Relaxed structures: Fm-3m TiN(100) on Fm-3m CaSe(100)

2 cells of TiN(100) on 1 of CaSe(100), with [010] along [011]; the film is strained by −1.1% and −1.1% in the plane and +0.6% along its normal. The learned potential PET-MAD placed the film on the substrate, for up to three pairs of terminations. DFT then relaxed up to 6 Å on each side of the interface, with the rest of the substrate held and the rest of the film rigid, and the same atoms of each slab alone.

The strained slab of Fm-3m TiN(100) alone (12 N and 12 Ti atoms), relaxed in r2SCAN+rVV10:
24
Lattice="4.1864 0 0 0 4.1864 0 0 0 24" pbc="T T F"
N 2.046 0.013 6.644
N 4.139 2.107 6.644
Ti 4.139 0.013 6.816
Ti 2.045 2.107 6.816
N 4.139 0.014 8.794
N 2.046 2.107 8.794
Ti 2.045 0.014 8.862
Ti 4.139 2.107 8.862
Ti 4.139 0.014 10.913
Ti 2.046 2.107 10.913
N 2.045 0.014 10.974
N 4.139 2.107 10.974
N 4.139 0.013 13.047
N 2.046 2.107 13.047
Ti 2.045 0.015 13.08
Ti 4.138 2.108 13.08
N 2.045 0.011 15.186
Ti 4.136 0.012 15.165
Ti 2.043 2.105 15.165
N 4.138 2.105 15.186
Ti 2.045 0.011 17.178
Ti 4.138 2.104 17.178
N 4.139 0.013 17.373
N 2.046 2.107 17.373
